Computed properties of TaNbPd4 (Cmmm)

This crystal was built from TaPd2 (I4/mmm; itself a constructed crystal) by replacing 50% of the Ta by Nb in an ordered pattern.

Our DFT code relaxed the cell in r2SCAN, with our DFT code's soft PAW datasets, plane waves to 500 eV, Gaussian smearing of 0.1 eV. A copy was also relaxed with the hybrid HSE06 (our DFT code), PBEsol (our DFT code) and the machine-learned potential MACE-MPA-0.

Computing times, on virtual CPUs of a shared AMD EPYC server
Method | k-points | One run
r2SCAN (our DFT code) | 10×10×8 | 85 s on 1 CPU
r2SCAN (VASP) | 10×10×8 | not given
PBEsol (our DFT code) | 10×10×8 | 69 s on 1 CPU
r2SCAN+SOC (our DFT code) | 10×10×8 | 2 min on 4 CPUs
HSE06 (our DFT code) | 8×8×7 | 44 s on 6 CPUs
HSEsol (our DFT code) | 8×8×7 | 41 s on 6 CPUs
MACE-MPA-0 | n/a | under 1 s on 1 CPU
One run is the wall time to compute the 6-atom cell from scratch, at fixed geometry with those k-points, plus any analysis of its bands, orbitals and charges, which differs between methods.

HSE06 tends to make a metal's bands too wide and its moments too large, so a GGA is often nearer to measurement. The density of states is a broadened average over interpolated bands, and can be 20% or more from the value at the Fermi level itself.

data_TaNbPd4
_symmetry_space_group_name_H-M 'Cmmm'
_symmetry_Int_Tables_number 65
_cell_length_a 4.753
_cell_length_b 8.416
_cell_length_c 4.753
_cell_angle_alpha 90
_cell_angle_beta 90
_cell_angle_gamma 90
loop_
_atom_site_label
_atom_site_fract_x
_atom_site_fract_y
_atom_site_fract_z
Pd1 0 0.1632 0.5
Pd2 0 0.3373 0
Nb1 0 0 0
Ta1 0 0.5 0.5

Property | Method and value
Formation energy (eV/atom) | r2SCAN gives −0.425, HSE06 gives −0.559, PBEsol gives −0.432, MACE-MPA-0 gives −0.438
Volume per atom (Å³) | r2SCAN gives 15.84, HSE06 gives 15.73, PBEsol gives 15.55, MACE-MPA-0 gives 16.30
Bulk modulus (GPa) | MACE-MPA-0 gives 208
Density of states at E_F (states/eV per atom) | r2SCAN gives 0.52, HSE06 gives 0.35, PBEsol gives 0.61
Highest phonon at Γ (cm⁻¹) | HSE06 gives 221, PBEsol gives 213, MACE-MPA-0 gives 203

It has no band gap in r2SCAN, and the states at the Fermi level are mainly Nb d, Ta d and Pd d. It has none in HSE06 or HSEsol either.

At 0 K, PBEsol finds it unstable, with imaginary vibration at the zone centre (down to 26i cm⁻¹), though HSE06 finds no imaginary vibration at the zone centre.